Relaxed structures: Pmn21 AgCd2GaS4(110) on P63mc ZnO(10-10)

1 cell of AgCd2GaS4(110) on 4 of ZnO(10-10), with [001] along [1-210]; the film is strained by −2.2% and −2.5% in the plane and +2.7% along its normal. The learned potential PET-MAD placed the film on the substrate, for up to three pairs of terminations. DFT then relaxed up to 6 Å on each side of the interface, with the rest of the substrate held and the rest of the film rigid, and the same atoms of each slab alone.

The strained slab of Pmn21 AgCd2GaS4(110) alone (10 Ag, 20 Cd, 10 Ga and 40 S atoms), relaxed in r2SCAN+rVV10:
80
Lattice="6.4641 0 0 0 10.4037 0 0 0 40.32" pbc="T T F"
S 4.452 9.037 7.114
S 1.107 1.606 7.648
Ag 2.209 9.827 7.668
Cd 5.332 0.695 8.078
S 4.516 5.629 8.322
Ga 5.098 7.754 8.836
Cd 2.148 5.779 8.906
S 0.932 7.912 8.877
Ga 1.823 1.998 9.726
S 4.087 2.003 9.801
S 1.126 4.078 10.349
Cd 5.077 4.239 10.341
S 4.389 8.477 10.916
Cd 1.874 8.706 11.096
S 1.103 0.657 11.437
Ag 5.04 0.451 11.561
Ag 1.856 4.987 12.527
S 4.373 4.848 12.685
Cd 5.132 7.221 12.983
S 1.177 7.366 13.133
Cd 1.909 1.312 13.732
S 4.431 1.377 13.867
Ga 5.129 3.481 14.337
S 0.922 3.522 14.37
S 4.152 8.063 15.131
Ga 1.894 8.1 15.167
S 1.198 10.204 15.637
Cd 5.141 10.27 15.776
S 4.408 4.214 16.37
Cd 1.898 4.363 16.521
S 1.141 6.734 16.822
Ag 5.085 6.598 16.971
Ag 1.856 0.632 17.934
S 4.373 0.493 18.093
Cd 5.132 2.867 18.391
S 1.177 3.012 18.541
Cd 1.909 7.361 19.139
S 4.431 7.426 19.275
Ga 5.129 9.53 19.744
S 0.922 9.572 19.778
S 4.152 3.709 20.538
Ga 1.894 3.745 20.574
S 1.198 5.849 21.045
Cd 5.141 5.915 21.183
S 4.408 10.263 21.778
Cd 1.898 0.008 21.929
S 1.141 2.38 22.229
Ag 5.085 2.244 22.379
Ag 1.856 6.681 23.341
S 4.373 6.543 23.5
Cd 5.132 8.916 23.798
S 1.177 9.061 23.948
Cd 1.909 3.007 24.547
S 4.431 3.072 24.682
S 0.922 5.217 25.185
Ga 5.129 5.176 25.152
S 4.152 9.758 25.946
Ga 1.894 9.794 25.982
S 1.198 1.495 26.452
Cd 5.141 1.56 26.59
S 4.408 5.909 27.185
Cd 1.898 6.057 27.336
S 1.141 8.429 27.637
Ag 5.085 8.293 27.786
Ag 1.809 2.417 28.757
S 4.335 2.221 28.883
Cd 5.105 4.574 29.226
S 1.156 4.8 29.404
Cd 1.844 9.041 29.98
S 4.356 9.201 29.968
S 0.855 0.872 30.522
Ga 5.054 0.877 30.593
S 4.16 5.368 31.444
Cd 5.377 7.499 31.41
Ga 1.863 5.526 31.484
S 1.279 7.651 31.998
Cd 2.099 2.18 32.246
Ag 5.442 3.452 32.646
S 4.339 1.272 32.67
S 1.218 4.243 33.206
